Relaxed structures from a DFT study of Cl on S's site in free-standing monolayer SnS (puckered)

They can include metastable forms and reference structures, such as a clean host or a free molecule. Learned potentials proposed many of the starting structures, and made any amorphous part.

A slab (ClS49Sn50, net moment 1 μB), relaxed in HSE06:
100
Lattice="19.8228 0 0 0 22.1929 0 0 0 19" pbc="T T F"
Sn 0 21.564 7.645
Sn 0.001 4.416 8.425
Sn 3.947 4.411 8.412
Sn 7.923 4.408 8.414
Sn 11.903 4.408 8.414
Sn 15.879 4.411 8.412
Sn 0.001 8.867 8.417
Sn 3.974 8.865 8.421
Sn 7.931 8.854 8.428
Sn 11.894 8.853 8.429
Sn 15.851 8.864 8.421
Sn 0.001 13.294 8.418
Sn 3.974 13.301 8.429
Sn 7.936 13.296 8.441
Sn 11.889 13.296 8.441
Sn 15.85 13.301 8.429
Sn 0.001 17.719 8.419
Sn 3.952 17.737 8.42
Sn 7.92 17.731 8.441
Sn 11.905 17.731 8.441
Sn 15.872 17.736 8.42
Sn 7.914 22.164 8.418
Sn 11.91 22.164 8.418
Sn 3.887 22.17 8.451
Sn 15.938 22.17 8.451
S 1.972 2.694 8.832
S 5.938 2.675 8.801
S 9.912 2.677 8.8
S 13.887 2.675 8.801
S 17.854 2.693 8.831
S 1.99 7.133 8.802
S 5.946 7.115 8.809
S 9.912 7.114 8.804
S 13.88 7.114 8.809
S 17.835 7.132 8.802
S 9.912 11.549 8.82
S 1.987 11.56 8.804
S 5.961 11.558 8.816
S 13.864 11.558 8.816
S 17.837 11.559 8.804
S 1.997 15.973 8.801
S 5.949 15.992 8.837
S 9.912 16.012 8.83
S 13.875 15.992 8.837
S 17.828 15.973 8.801
S 1.986 20.321 8.806
S 17.838 20.321 8.806
S 9.912 20.437 8.808
S 5.908 20.46 8.82
S 13.917 20.46 8.82
S 7.932 0.457 10.94
S 11.893 0.457 10.94
S 0.001 4.939 10.948
S 3.957 4.904 10.943
S 7.929 4.895 10.937
S 11.896 4.895 10.937
S 15.868 4.904 10.943
S 0.001 9.34 10.938
S 3.97 9.346 10.943
S 15.856 9.346 10.943
S 0.001 13.771 10.94
S 3.936 0.496 10.967
S 15.889 0.496 10.967
S 7.93 9.324 10.952
S 11.894 9.324 10.952
S 3.974 13.76 10.953
S 7.94 13.772 10.965
S 11.885 13.772 10.965
S 15.851 13.759 10.953
S 0.001 18.15 10.961
S 3.95 18.213 10.959
S 7.918 18.235 10.958
S 11.907 18.235 10.958
S 15.874 18.212 10.959
Cl 0.001 0.64 11.261
Sn 5.966 2.194 11.32
Sn 9.913 2.196 11.32
Sn 13.859 2.194 11.32
Sn 5.962 6.64 11.325
Sn 9.913 6.632 11.323
Sn 13.863 6.64 11.325
Sn 1.986 6.676 11.323
Sn 17.84 6.676 11.323
Sn 1.986 11.084 11.324
Sn 5.954 11.075 11.335
Sn 9.912 11.063 11.339
Sn 13.871 11.075 11.335
Sn 17.839 11.084 11.324
Sn 1.986 15.505 11.324
Sn 5.95 15.501 11.349
Sn 9.912 15.513 11.348
Sn 13.875 15.501 11.349
Sn 17.838 15.505 11.324
Sn 1.957 19.908 11.342
Sn 17.867 19.908 11.341
Sn 5.932 19.959 11.336
Sn 9.912 19.964 11.33
Sn 13.893 19.959 11.337
Sn 2.104 2.378 11.355
Sn 17.721 2.378 11.354

A slab (ClS49Sn50, charge -1), relaxed in HSE06:
100
Lattice="19.8228 0 0 0 22.1929 0 0 0 19" pbc="T T F"
Sn 15.852 13.238 7.572
Sn 11.897 13.281 7.591
Sn 19.818 13.262 7.636
Sn 11.967 17.673 7.589
Sn 15.897 17.66 7.621
Sn 15.82 8.802 7.731
Sn 19.786 8.867 7.731
Sn 3.968 13.321 7.686
Sn 7.944 13.317 7.656
Sn 0.009 17.732 7.737
Sn 7.971 17.755 7.687
Sn 7.907 8.825 7.805
Sn 11.868 8.776 7.778
Sn 3.967 8.872 7.81
Sn 3.962 17.816 7.796
Sn 15.885 0.133 7.938
Sn 15.849 4.434 7.947
S 9.996 15.942 7.933
S 13.98 15.889 7.933
Sn 8.002 21.993 7.906
Sn 11.913 22.159 7.861
Sn 0.051 0.077 8.05
Sn 3.992 4.274 8.019
Sn 11.748 4.372 8.002
S 13.876 11.513 7.984
S 17.854 11.509 8.017
S 9.899 11.553 8.037
S 17.869 15.947 8.001
S 5.915 16.045 8.05
Sn 0.19 4.393 8.137
S 1.992 11.553 8.065
S 5.954 11.592 8.082
S 1.971 16.005 8.075
S 10.048 20.269 8.078
Sn 7.795 4.306 8.167
S 13.86 7.023 8.217
S 17.817 7.101 8.178
S 1.958 7.203 8.247
S 5.996 20.268 8.23
S 13.959 20.519 8.163
S 17.878 20.581 8.242
Sn 4.036 22.159 8.185
S 13.817 2.722 8.329
S 5.928 7.144 8.324
S 9.875 7.099 8.268
S 17.916 2.728 8.398
S 1.93 20.475 8.352
S 9.792 2.616 8.486
S 5.855 2.628 8.774
S 2.136 2.703 8.915
S 15.88 13.707 10.081
S 19.813 13.75 10.148
S 11.932 13.761 10.087
S 12.042 18.032 10.098
S 15.888 18.122 10.143
S 15.826 9.401 10.21
S 19.79 9.417 10.234
S 3.966 13.805 10.196
S 7.952 13.853 10.154
S 8.077 18.009 10.189
S 7.932 9.441 10.292
S 11.901 9.402 10.252
S 3.965 9.47 10.301
S 19.757 18.107 10.262
S 3.917 18.155 10.337
S 11.894 0.35 10.405
S 3.904 5.245 10.448
S 8.114 22.11 10.418
S 15.824 0.581 10.476
S 15.873 4.897 10.465
S 11.847 4.951 10.494
Sn 13.868 11.183 10.529
Sn 13.88 15.483 10.474
Sn 17.821 15.462 10.526
Sn 9.935 15.636 10.485
Cl 19.725 0.454 10.6
S 7.907 5.044 10.618
S 19.797 5.127 10.555
Sn 1.951 11.187 10.599
Sn 5.957 11.215 10.614
Sn 9.943 11.182 10.573
Sn 17.787 11.159 10.557
Sn 1.967 15.513 10.585
Sn 5.975 15.586 10.565
Sn 13.874 19.8 10.624
Sn 9.898 19.86 10.629
Sn 17.795 6.804 10.726
Sn 17.81 19.819 10.698
S 4.159 22.051 10.702
Sn 13.743 2.182 10.833
Sn 9.9 6.741 10.819
Sn 13.832 6.664 10.752
Sn 1.904 6.955 10.802
Sn 1.978 19.832 10.83
Sn 5.928 20.011 10.808
Sn 9.75 1.859 10.94
Sn 17.658 2.43 10.891
Sn 6.019 6.872 10.866
Sn 5.511 2.052 11.286
Sn 2.723 3.041 11.428

A slab (ClS49Sn50, charge -1), relaxed in HSE06:
100
Lattice="19.8228 0 0 0 22.1929 0 0 0 19" pbc="T T F"
Sn 15.871 13.24 7.589
Sn 11.906 13.273 7.591
Sn 15.84 17.605 7.573
Sn 11.924 8.796 7.744
Sn 7.97 8.881 7.746
Sn 0.014 13.271 7.654
Sn 3.97 13.323 7.71
Sn 7.946 13.311 7.675
Sn 11.903 17.729 7.664
Sn 19.78 17.678 7.691
Sn 0.049 8.797 7.83
Sn 15.886 8.785 7.765
Sn 4.005 8.862 7.835
Sn 3.952 17.824 7.827
Sn 7.917 17.826 7.771
Sn 11.866 0.018 7.882
Sn 15.837 0.06 7.901
Sn 15.878 4.432 7.945
S 13.869 15.891 7.94
S 17.785 15.858 7.946
Sn 19.752 22.067 7.86
Sn 11.782 4.39 7.985
S 13.855 11.517 7.989
S 17.886 11.507 8.033
S 9.915 11.558 8.04
S 9.9 16.034 8.017
Sn 3.998 4.26 8.076
Sn 7.795 4.311 8.146
S 2.006 11.561 8.102
S 5.958 11.585 8.089
S 1.994 16.01 8.069
S 5.931 16.064 8.111
S 17.767 20.41 8.147
Sn 7.9 22.189 8.086
Sn 0.198 4.361 8.176
S 13.917 7.034 8.214
S 9.92 7.127 8.202
S 1.841 20.352 8.245
S 9.941 20.416 8.168
S 13.891 20.507 8.157
Sn 3.908 22.172 8.19
S 13.843 2.726 8.316
S 2.047 7.112 8.344
S 17.872 7.075 8.251
S 6.002 7.204 8.275
S 5.918 20.409 8.339
S 17.925 2.719 8.37
S 9.822 2.64 8.488
S 5.842 2.629 8.91
S 2.111 2.656 8.852
S 15.837 13.693 10.087
S 11.885 13.778 10.097
S 15.805 18.051 10.096
S 11.932 9.386 10.227
S 15.859 9.416 10.238
S 7.977 9.461 10.247
S 3.972 13.81 10.22
S 7.952 13.816 10.181
S 19.817 13.788 10.159
S 19.656 17.951 10.192
S 11.957 18.099 10.168
S 0.019 9.39 10.317
S 3.994 9.464 10.326
S 7.975 18.178 10.295
Cl 19.586 0.276 10.402
S 11.909 0.389 10.426
S 15.818 0.535 10.435
S 3.919 18.178 10.368
S 15.906 4.875 10.472
S 11.886 4.976 10.471
S 4.1 5.202 10.515
Sn 13.892 11.179 10.533
Sn 13.887 15.479 10.48
Sn 17.827 15.524 10.5
Sn 9.945 15.569 10.537
S 8.066 0.104 10.599
S 0.022 5.058 10.631
S 7.975 5.099 10.556
Sn 1.992 11.186 10.634
Sn 5.994 11.208 10.622
Sn 9.979 11.167 10.576
Sn 17.829 11.167 10.572
Sn 5.963 15.545 10.611
Sn 1.954 15.557 10.588
Sn 17.788 19.695 10.636
Sn 13.862 19.798 10.626
Sn 13.874 6.666 10.748
Sn 9.869 20.004 10.706
S 3.762 22.025 10.706
Sn 13.79 2.191 10.822
Sn 17.679 2.337 10.85
Sn 17.836 6.737 10.797
Sn 9.951 6.798 10.758
Sn 6.083 6.926 10.829
Sn 5.949 19.91 10.847
Sn 2.011 19.975 10.809
Sn 1.969 6.86 10.882
Sn 9.816 1.968 10.973
Sn 2.545 2.076 11.363
Sn 5.355 2.968 11.427

A slab (ClS49Sn50, charge -2, net moment 1 μB), relaxed in HSE06:
100
Lattice="19.8228 0 0 0 22.1929 0 0 0 19" pbc="T T F"
Sn 15.861 13.249 7.357
Sn 0.018 13.266 7.44
Sn 7.901 13.315 7.423
Sn 11.867 13.28 7.355
Sn 11.936 17.689 7.358
Sn 15.896 17.714 7.442
Sn 3.978 13.314 7.478
Sn 7.949 17.783 7.469
Sn 15.83 8.805 7.646
Sn 0.023 17.789 7.575
Sn 3.96 17.858 7.618
Sn 7.902 8.745 7.736
Sn 11.837 8.768 7.661
Sn 19.816 8.836 7.669
S 13.971 15.924 7.679
S 9.948 15.956 7.678
Sn 3.946 8.787 7.765
S 13.87 11.539 7.776
S 17.87 11.527 7.835
S 9.863 11.574 7.826
S 17.88 15.993 7.784
S 5.903 16.069 7.819
Sn 11.909 22.171 7.834
S 2.008 11.563 7.897
S 5.939 11.569 7.891
S 1.988 16.042 7.865
S 10.005 20.306 7.928
Sn 7.992 22.076 7.881
Sn 15.883 0.077 7.982
S 13.924 20.463 8.023
Sn 11.833 4.349 8.146
Sn 15.885 4.424 8.096
S 5.976 20.365 8.142
Sn 4.012 0.034 8.202
Sn 0.049 0.115 8.199
Sn 3.936 4.232 8.189
S 13.83 7.104 8.189
S 17.84 7.152 8.2
S 17.903 20.547 8.174
Sn 7.803 4.283 8.295
S 1.944 7.142 8.287
S 5.92 7.08 8.329
S 9.885 7.059 8.258
S 1.95 20.496 8.279
Sn 0.074 4.313 8.405
S 13.908 2.713 8.549
S 9.848 2.629 8.606
S 17.77 2.708 8.81
S 5.845 2.63 8.952
S 2.081 2.701 9.175
S 11.907 13.801 9.831
S 15.873 13.756 9.845
S -0.002 13.794 9.934
S 7.929 13.878 9.903
S 11.989 17.975 9.857
S 3.976 13.839 9.97
S 8.05 18.007 9.966
S 15.866 18.081 9.966
S 11.866 9.522 10.093
S 15.817 9.515 10.089
S 19.815 9.518 10.133
S 19.777 18.075 10.1
S 3.97 9.519 10.207
S 7.926 9.49 10.174
Sn 13.849 15.543 10.223
Sn 9.904 15.686 10.237
S 3.945 18.134 10.155
Sn 13.841 11.297 10.332
Sn 17.819 15.515 10.305
Sn 5.974 15.626 10.34
S 11.914 0.175 10.374
Sn 1.974 11.27 10.443
Sn 5.957 11.275 10.435
Sn 9.911 11.282 10.375
Sn 17.797 11.265 10.385
Sn 1.979 15.556 10.373
S 8.132 22.082 10.397
S 15.754 0.126 10.538
S 15.839 5.199 10.542
Sn 13.835 19.761 10.488
Sn 9.9 19.865 10.477
S 11.901 5.037 10.597
S 3.898 5.279 10.578
Sn 17.786 19.785 10.621
Cl 19.777 0.159 10.715
S 7.94 5.095 10.714
S 19.749 5.241 10.745
Sn 1.976 19.792 10.741
Sn 5.93 19.982 10.703
S 4.145 22.014 10.713
Sn 9.944 6.798 10.824
Sn 13.82 6.874 10.752
Sn 17.78 6.994 10.771
Sn 6.041 6.915 10.879
Sn 1.88 7.011 10.856
Sn 9.884 1.719 10.998
Sn 13.966 2.06 11.008
Sn 17.129 2.308 11.238
Sn 5.469 1.973 11.432
Sn 2.737 3.118 11.645

A slab (ClS49Sn50, charge -2, net moment 1 μB), relaxed in HSE06:
100
Lattice="19.8228 0 0 0 22.1929 0 0 0 19" pbc="T T F"
Sn 19.776 21.737 7.446
Sn 11.892 13.281 7.677
Sn 15.862 13.28 7.691
Sn 15.839 17.632 7.678
Sn 0.01 13.308 7.754
Sn 3.971 13.34 7.798
Sn 7.932 13.321 7.761
Sn 11.888 17.733 7.76
Sn 19.782 17.741 7.81
Sn 11.932 8.792 7.86
Sn 15.882 8.79 7.896
Sn 7.985 8.862 7.869
Sn 3.933 17.848 7.896
Sn 7.894 17.838 7.868
Sn 11.897 0.024 8.039
Sn 0.033 8.803 7.954
Sn 3.994 8.856 7.955
S 13.839 15.901 8.029
S 17.768 15.872 8.047
S 13.843 11.537 8.082
S 17.881 11.546 8.13
S 9.895 11.567 8.125
S 9.869 16.048 8.102
Sn 15.92 22.182 8.087
Sn 7.885 0.046 8.23
Sn 3.995 4.305 8.207
Sn 15.988 4.328 8.195
Sn 11.854 4.368 8.172
S 2.005 11.588 8.191
S 5.953 11.587 8.172
S 2 16.027 8.151
S 5.938 16.068 8.201
Sn 0.128 4.301 8.347
Sn 7.802 4.314 8.306
S 9.933 7.106 8.333
S 13.911 7.058 8.349
S 1.843 20.193 8.34
S 17.785 20.31 8.341
S 9.933 20.461 8.289
S 13.894 20.486 8.291
Sn 3.794 22.134 8.287
S 17.866 7.105 8.414
S 6.001 7.203 8.407
S 5.888 20.464 8.439
S 13.906 2.685 8.533
S 2.032 7.12 8.468
S 9.847 2.651 8.646
S 17.96 2.6 8.693
S 2.11 2.698 8.942
S 5.825 2.653 9.046
S 15.813 13.714 10.184
S 11.858 13.788 10.177
S 15.772 18.002 10.203
S 11.914 9.425 10.326
S -0.001 13.819 10.253
S 3.979 13.822 10.302
S 7.941 13.817 10.264
S 19.65 17.911 10.33
S 11.916 18.088 10.261
S 0.02 9.444 10.426
S 3.991 9.489 10.431
S 7.975 9.472 10.354
S 15.853 9.463 10.356
S 3.927 18.176 10.444
S 7.944 18.206 10.389
S 11.926 0.373 10.587
S 15.826 0.377 10.631
S 11.914 4.979 10.642
Sn 13.879 11.22 10.626
Sn 13.872 15.509 10.568
Sn 9.93 15.572 10.618
Sn 17.823 15.566 10.597
S 8.065 0.128 10.741
S 15.889 4.957 10.671
S 7.977 5.11 10.711
S 4.09 5.229 10.655
Sn 1.992 11.225 10.723
Sn 5.993 11.228 10.705
Sn 9.969 11.198 10.662
Sn 17.824 11.216 10.667
Sn 1.959 15.591 10.669
Sn 5.958 15.561 10.694
Sn 13.86 19.751 10.748
S 0.018 5.081 10.79
Sn 17.793 19.686 10.847
Sn 9.853 20.008 10.813
S 3.669 22.038 10.797
Sn 13.898 6.703 10.892
Sn 9.976 6.796 10.886
Sn 5.909 19.925 10.932
Sn 1.961 19.959 10.919
Sn 13.867 2.105 11.016
Sn 17.828 6.759 10.963
Sn 1.944 6.875 11.006
Sn 6.084 6.941 10.961
Cl 19.463 0.04 11.079
Sn 9.842 1.963 11.12
Sn 17.82 2.019 11.176
Sn 2.475 2.11 11.435
Sn 5.298 2.973 11.554

A slab (ClS49Sn50, charge -1), relaxed in HSE06:
100
Lattice="19.8228 0 0 0 22.1929 0 0 0 19" pbc="T T F"
Sn 15.844 13.229 7.562
Sn 7.933 13.31 7.648
Sn 11.887 13.274 7.581
Sn 19.809 13.252 7.628
Sn 15.889 17.649 7.605
Sn 11.956 17.665 7.577
Sn 15.811 8.79 7.727
Sn 19.778 8.857 7.73
Sn 3.958 13.312 7.679
Sn 0.001 17.721 7.726
Sn 7.96 17.751 7.678
Sn 7.9 8.817 7.799
Sn 11.859 8.765 7.773
Sn 3.956 8.862 7.809
Sn 3.952 17.81 7.79
Sn 15.878 0.122 7.932
Sn 15.84 4.422 7.948
S 9.986 15.935 7.922
S 13.973 15.88 7.919
Sn 7.992 21.982 7.901
Sn 11.905 22.151 7.855
Sn 0.045 0.072 8.043
Sn 3.98 4.26 8.024
Sn 11.737 4.361 8.002
S 9.889 11.549 8.027
S 13.867 11.505 7.974
S 17.847 11.499 8.009
S 17.861 15.936 7.99
S 5.905 16.04 8.041
Sn 0.183 4.379 8.14
S 1.984 11.544 8.058
S 5.944 11.582 8.074
S 1.963 15.995 8.067
S 10.041 20.26 8.071
Sn 7.785 4.297 8.167
S 13.85 7.015 8.215
S 17.809 7.09 8.177
S 1.948 7.191 8.248
S 5.984 20.259 8.227
S 13.95 20.511 8.155
S 17.875 20.576 8.235
Sn 4.024 22.153 8.181
S 13.807 2.712 8.328
S 5.92 7.136 8.317
S 9.866 7.089 8.266
S 17.907 2.719 8.402
S 1.918 20.469 8.35
S 9.78 2.606 8.487
S 5.847 2.617 8.776
S 2.128 2.688 8.926
S 15.871 13.699 10.07
S 19.803 13.741 10.14
S 7.943 13.847 10.145
S 11.924 13.756 10.076
S 12.035 18.018 10.085
S 15.882 18.114 10.128
S 11.891 9.399 10.244
S 15.816 9.394 10.205
S 19.782 9.41 10.232
S 3.958 13.798 10.188
S 8.069 18.001 10.18
S 7.924 9.435 10.286
S 3.956 9.464 10.299
S 3.904 18.147 10.331
S 19.747 18.093 10.251
S 11.886 0.337 10.401
S 3.896 5.238 10.449
S 8.108 22.095 10.413
S 15.813 0.564 10.47
S 11.837 4.941 10.493
S 15.861 4.89 10.465
Sn 13.859 11.178 10.519
Sn 17.778 11.153 10.55
Sn 13.872 15.479 10.462
Sn 17.811 15.454 10.516
Sn 9.926 15.631 10.475
Cl 19.713 0.45 10.596
S 7.9 5.038 10.618
S 19.785 5.115 10.557
Sn 1.941 11.181 10.593
Sn 5.949 11.209 10.607
Sn 9.934 11.177 10.564
Sn 1.958 15.505 10.576
Sn 5.966 15.579 10.557
Sn 9.891 19.849 10.622
Sn 13.866 19.788 10.614
Sn 17.784 6.793 10.725
Sn 17.802 19.807 10.688
S 4.148 22.044 10.698
Sn 13.735 2.167 10.83
Sn 9.894 6.733 10.818
Sn 13.824 6.654 10.75
Sn 1.893 6.941 10.804
Sn 1.965 19.819 10.827
Sn 5.916 20.005 10.805
Sn 9.741 1.845 10.939
Sn 17.649 2.41 10.894
Sn 6.012 6.867 10.86
Sn 5.509 2.04 11.287
Sn 2.72 3.034 11.438

A slab (ClS49Sn50, charge +1), relaxed in rev-vdW-DF2:
100
Lattice="20.2639 0 0 0 21.2164 0 0 0 19" pbc="T T F"
Sn 0 0.042 7.994
Sn 8.108 0.043 8.019
Sn 12.156 0.043 8.019
Sn 0 4.327 8.034
Sn 4.074 4.311 8.001
Sn 8.122 4.305 8.002
Sn 12.142 4.305 8.002
Sn 16.189 4.311 8.001
Sn 8.099 8.539 8.015
Sn 12.165 8.539 8.015
Sn 0 8.557 7.999
Sn 4.049 8.551 8.006
Sn 16.215 8.551 8.006
Sn 0 12.78 8.014
Sn 4.053 12.784 8.02
Sn 8.108 12.776 8.029
Sn 12.155 12.776 8.029
Sn 16.211 12.784 8.02
Sn 4.062 17.015 8.032
Sn 8.109 17.034 8.036
Sn 12.155 17.034 8.036
Sn 16.201 17.015 8.033
Sn 4.065 0.102 8.062
Sn 16.198 0.101 8.062
Sn 0 17.016 8.051
S 2.005 2.504 8.429
S 6.099 2.521 8.412
S 10.132 2.501 8.414
S 14.165 2.521 8.412
S 18.259 2.504 8.429
S 6.052 6.715 8.404
S 14.212 6.715 8.404
S 2.036 6.756 8.394
S 10.132 6.767 8.404
S 18.227 6.756 8.394
S 10.132 10.946 8.406
S 2.024 10.981 8.404
S 6.088 10.995 8.41
S 14.176 10.995 8.411
S 18.24 10.981 8.404
S 2.028 15.23 8.423
S 6.074 15.225 8.42
S 10.132 15.246 8.426
S 14.189 15.225 8.42
S 18.235 15.23 8.423
S 2.009 19.524 8.442
S 6.063 19.49 8.431
S 10.132 19.459 8.418
S 14.2 19.49 8.432
S 18.254 19.523 8.442
Cl -0.001 0.409 10.62
S 8.122 0.37 10.593
S 12.141 0.37 10.594
S 4.082 0.46 10.633
S 16.183 0.46 10.633
S 4.019 4.599 10.59
S 16.244 4.6 10.591
S 0 4.685 10.601
S 8.118 4.65 10.577
S 12.146 4.65 10.577
S 8.079 8.841 10.595
S 12.185 8.841 10.596
S 0 8.855 10.578
S 4.056 8.877 10.58
S 16.207 8.877 10.58
S 0 13.098 10.59
S 4.052 13.092 10.596
S 8.119 13.098 10.603
S 12.144 13.098 10.603
S 16.212 13.093 10.597
S 0 17.344 10.625
S 4.051 17.353 10.609
S 8.094 17.354 10.611
S 12.17 17.353 10.612
S 16.212 17.353 10.61
Sn 6.149 2.195 10.99
Sn 10.132 2.175 10.984
Sn 14.115 2.195 10.991
Sn 2.252 2.439 10.993
Sn 18.012 2.439 10.993
Sn 10.132 6.44 10.98
Sn 2.008 6.496 10.969
Sn 6.134 6.461 10.969
Sn 14.129 6.461 10.97
Sn 18.256 6.496 10.969
Sn 10.132 10.643 10.974
Sn 2.032 10.673 10.976
Sn 6.065 10.674 10.983
Sn 14.199 10.675 10.983
Sn 18.232 10.672 10.976
Sn 2.023 14.886 10.994
Sn 6.088 14.885 10.99
Sn 10.132 14.906 10.996
Sn 14.176 14.885 10.991
Sn 18.241 14.886 10.994
Sn 2.065 19.102 11.006
Sn 10.132 19.141 10.994
Sn 18.198 19.102 11.006
Sn 6.098 19.162 10.999
Sn 14.165 19.162 10.999

A slab (ClS49Sn50, net moment 1 μB), relaxed in rev-vdW-DF2:
100
Lattice="20.2639 0 0 0 21.2164 0 0 0 19" pbc="T T F"
Sn 20.261 0.034 8
Sn 8.12 0.069 8.048
Sn 4.086 4.319 8.037
Sn 8.122 4.318 8.044
Sn 12.145 4.319 8.045
Sn 16.177 4.32 8.039
Sn -0.002 8.544 7.991
Sn 8.127 8.549 8.027
Sn 12.14 8.55 8.031
Sn 4.064 8.55 8.017
Sn 16.2 8.55 8.02
Sn 4.077 12.784 8.01
Sn 8.12 12.796 8.024
Sn 12.149 12.797 8.026
Sn 16.184 12.785 8.012
Sn 20.261 12.776 7.993
Sn 4.077 17.025 8.033
Sn 16.184 17.026 8.035
Sn 20.26 17.013 8.038
Sn 8.123 17.053 8.043
Sn 12.144 17.054 8.045
Sn 4.072 0.102 8.082
Sn 12.146 0.071 8.05
Sn 16.189 0.104 8.085
Sn -0.001 4.309 8.053
S 2.013 2.496 8.436
S 6.089 2.503 8.433
S 10.132 2.489 8.429
S 14.174 2.501 8.436
S 18.255 2.494 8.439
S 2.034 6.748 8.385
S 6.059 6.711 8.41
S 10.131 6.715 8.408
S 14.207 6.707 8.413
S 18.231 6.744 8.387
S 10.133 10.931 8.385
S 2.028 10.983 8.369
S 6.097 10.978 8.388
S 14.166 10.973 8.392
S 18.234 10.981 8.37
S 2.035 15.227 8.384
S 6.082 15.222 8.403
S 10.133 15.23 8.407
S 14.181 15.22 8.407
S 18.225 15.224 8.385
S 2.005 19.511 8.423
S 6.073 19.488 8.429
S 10.131 19.453 8.421
S 14.191 19.487 8.433
S 18.257 19.51 8.425
Cl 0.008 0.374 10.647
S 8.114 0.369 10.622
S 12.148 0.368 10.625
S 4.013 4.597 10.624
S 8.102 4.64 10.616
S 12.159 4.641 10.618
S 16.254 4.594 10.627
S 0.003 4.664 10.62
S 8.084 8.836 10.602
S 12.178 8.834 10.605
S 0.001 8.855 10.565
S 4.051 8.873 10.586
S 16.215 8.871 10.589
S 0 13.098 10.565
S 4.055 13.076 10.585
S 8.112 13.098 10.595
S 12.151 13.096 10.597
S 16.208 13.076 10.587
S 0 17.32 10.612
S 4.048 17.334 10.609
S 8.094 17.346 10.616
S 12.168 17.348 10.619
S 16.214 17.334 10.61
S 4.067 0.411 10.655
S 16.198 0.416 10.658
Sn 2.025 10.701 10.94
Sn 18.241 10.698 10.942
Sn 6.116 2.185 11.005
Sn 10.13 2.173 10.995
Sn 14.146 2.182 11.009
Sn 2.232 2.427 10.999
Sn 18.038 2.425 11.001
Sn 10.13 6.43 10.986
Sn 2 6.515 10.961
Sn 6.107 6.469 10.976
Sn 14.156 6.464 10.978
Sn 18.269 6.511 10.962
Sn 10.131 10.643 10.953
Sn 6.058 10.68 10.961
Sn 14.206 10.675 10.965
Sn 2.024 14.908 10.952
Sn 6.071 14.89 10.972
Sn 10.131 14.901 10.975
Sn 14.191 14.885 10.976
Sn 18.242 14.905 10.953
Sn 2.059 19.116 10.988
Sn 10.129 19.133 10.994
Sn 18.205 19.111 10.99
Sn 6.08 19.161 10.993
Sn 14.181 19.158 10.997

A slab (ClS49Sn50, charge -1), relaxed in rev-vdW-DF2:
100
Lattice="20.2639 0 0 0 21.2164 0 0 0 19" pbc="T T F"
Sn 12.176 12.778 7.643
Sn 16.181 12.769 7.63
Sn 20.223 8.536 7.721
Sn 4.049 12.805 7.707
Sn 8.137 12.778 7.694
Sn 20.231 12.781 7.676
Sn 8.145 17.043 7.723
Sn 12.187 17.038 7.698
Sn 16.218 17.042 7.733
Sn 4.029 8.533 7.815
Sn 8.083 8.502 7.803
Sn 12.139 8.485 7.799
Sn 16.21 8.502 7.758
Sn -0.001 17.067 7.805
Sn 4.073 17.056 7.813
Sn 12.159 0.091 7.912
Sn 8.126 21.191 7.95
Sn 16.23 0.19 7.979
Sn 4.066 4.191 7.985
Sn 12.062 4.286 7.981
Sn 16.219 4.321 7.967
S 14.2 10.932 8.031
S 10.222 15.184 8.021
S 14.254 15.214 8.029
Sn 0.067 0.132 8.073
Sn 4.105 0.058 8.124
Sn 7.978 4.222 8.119
Sn 0.155 4.261 8.132
S 10.166 10.941 8.062
S 2.014 11.008 8.08
S 6.092 11.018 8.093
S 18.223 10.976 8.058
S 2.01 15.248 8.111
S 6.085 15.226 8.083
S 18.23 15.252 8.07
S 14.213 6.635 8.209
S 18.253 6.69 8.198
S 10.191 19.405 8.161
S 14.222 19.568 8.215
S 14.15 2.528 8.334
S 10.097 6.715 8.256
S 1.986 6.823 8.265
S 6.056 6.765 8.322
S 6.144 19.343 8.271
S 18.298 19.603 8.274
S 10.041 2.479 8.415
S 18.339 2.498 8.411
S 2.016 19.477 8.355
S 5.974 2.477 8.73
S 2.208 2.477 8.826
S 8.16 13.114 10.246
S 12.212 13.08 10.192
S 16.206 13.088 10.185
S 20.231 13.112 10.234
S 12.203 8.877 10.339
S 16.201 8.902 10.294
S 8.116 8.955 10.346
S 20.218 8.961 10.272
S 4.053 13.119 10.271
S 8.225 17.172 10.274
S 12.246 17.261 10.254
S 16.216 17.338 10.304
S 4.045 8.998 10.355
S 4.052 17.221 10.397
S 20.209 17.271 10.376
S 8.195 0.073 10.506
S 12.122 0.337 10.495
S 16.262 4.609 10.539
S 12.121 4.678 10.532
S 3.974 4.993 10.481
S 16.19 0.469 10.556
S 8.07 4.723 10.644
S 0.018 4.779 10.632
Sn 10.165 10.74 10.642
Sn 14.198 10.742 10.619
Sn 18.185 10.746 10.64
Sn 14.163 14.9 10.607
Sn 18.216 14.896 10.638
Sn 10.148 14.981 10.608
Cl 0.043 0.338 10.669
Sn 1.994 10.776 10.657
Sn 6.079 10.788 10.671
Sn 2.015 14.911 10.672
Sn 6.116 14.93 10.651
Sn 10.058 19.125 10.75
Sn 14.141 19.091 10.748
S 4.206 21.096 10.684
Sn 10.086 6.485 10.85
Sn 14.116 6.495 10.782
Sn 18.268 6.559 10.79
Sn 18.208 19.071 10.803
Sn 14.085 2.176 10.89
Sn 6.134 6.627 10.903
Sn 1.952 6.708 10.868
Sn 2.1 19.021 10.895
Sn 6.081 19.129 10.874
Sn 9.982 2.018 10.95
Sn 18.054 2.427 10.952
Sn 5.661 2.073 11.287
Sn 2.722 2.741 11.37
